Relaxed surfaces of Lu2NiGe6 (C2/m)

Miller indices refer to the conventional cell with roughly a = 7.8 Å, b = 8.0 Å, c = 10.7 Å, beta = 100.5°. A slab's termination, or an adsorbate's site, needn't be the most stable one. Unless it was free, the lattice is the bulk crystal's, which may come from another functional.

A (001) slab (12 Ge, 4 Lu and 2 Ni atoms), relaxed in r2SCAN:
18
Lattice="5.5773 0 0 -0.0633 5.5769 0 0 0 23.2706" pbc="T T F"
Ge 3.499 0.872 7.426
Ge 0.832 3.508 7.426
Ge 3.311 3.349 7.915
Ge 1.056 1.068 8.112
Ni 4.922 4.979 8.557
Lu 4.833 2.122 10.087
Lu 2.067 4.857 10.087
Ge 2.046 2.069 10.55
Ge 4.81 4.865 10.91
Ge 0.704 0.712 12.361
Ge 3.468 3.508 12.721
Lu 3.447 0.72 13.184
Lu 0.681 3.455 13.184
Ni 0.592 0.598 14.713
Ge 4.458 4.509 15.158
Ge 2.203 2.228 15.355
Ge 4.682 2.069 15.844
Ge 2.015 4.705 15.844

A (11-1) slab (24 Ge, 8 Lu and 4 Ni atoms), relaxed in r2SCAN with the first 18 atoms held:
36
Lattice="5.5773 0 0 -1.4351 11.3128 0 0 0 23.9364" pbc="T T F"
Ge -0.634 7.891 10.425
Ge 1.929 7.88 10.42
Ge 0.655 11.262 10.484
Lu 0.654 2.879 10.805
Lu 3.425 10.499 10.752
Ge 3.424 2.116 11.072
Ge 2.15 5.498 11.136
Ge 4.712 5.487 11.131
Ge -0.671 8.832 12.808
Ge 1.894 8.835 12.8
Ge 4.798 1.167 12.947
Ni 0.63 5.085 12.92
Lu 2.025 0.224 13.356
Lu 3.426 3.906 13.381
Ge 0.652 2.964 13.789
Ni 3.385 10.358 13.817
Ge 2.122 6.609 13.936
Ge 4.687 6.611 13.928
Ge 3.199 10.531 7.731
Ge -0.646 6.848 7.76
Ge 1.929 6.841 7.801
Ni 0.675 2.971 8.216
Lu 0.605 9.448 8.243
Ge 0.798 0.759 8.309
Lu 3.545 1.811 8.289
Ni 3.436 8.421 8.641
Ge 2.21 4.549 8.706
Ge 4.715 4.57 8.69
Ge -0.747 9.998 15.703
Lu 4.759 1.282 15.838
Ge 1.975 2.099 15.782
Ge 1.948 10.014 15.756
Lu 0.617 4.959 15.91
Ge 3.43 4.026 16.333
Ge -0.876 7.526 16.328
Ge 2.073 7.538 16.333

A (110) slab (24 Ge, 8 Lu and 4 Ni atoms), relaxed in r2SCAN with the first 14 atoms held:
36
Lattice="5.5773 0 0 -1.3718 10.5997 0 0 0 25.7707" pbc="T T F"
Ge -0.608 6.177 10.718
Ge 1.957 6.183 10.712
Ge 3.424 0.436 11.45
Lu 0.654 1.233 11.589
Ni 3.449 7.016 12.344
Lu 0.653 8.27 12.517
Ge 3.427 9.292 12.622
Ge 4.712 3.349 13.149
Ge 2.15 3.356 13.158
Ge -0.634 5.791 13.707
Ge 1.929 5.784 13.698
Ge -0.719 10.448 14.234
Lu 3.426 0.87 14.339
Ni 0.63 2.124 14.513
Ge 2.187 4.221 7.894
Ge 4.744 4.19 7.862
Ge -0.623 6.69 8.174
Ge 1.974 6.718 8.193
Ge 0.523 0.475 8.656
Lu 3.438 1.637 8.849
Ni 0.685 2.771 8.974
Lu 3.502 8.663 9.753
Ge 0.734 9.562 9.787
Ge 2.184 3.682 10.603
Ge 4.749 3.687 10.6
Lu 3.436 7.911 15.254
Ge 0.686 8.766 15.32
Ge 2.088 2.88 16.271
Ge 4.746 2.889 16.311
Ge -0.669 5.392 16.287
Ge 1.881 5.394 16.278
Lu 0.553 0.473 17.016
Ge 1.966 10.233 17.036
Ni 3.376 6.632 17.518
Lu 0.619 7.63 17.833
Ge 3.538 8.754 18.315
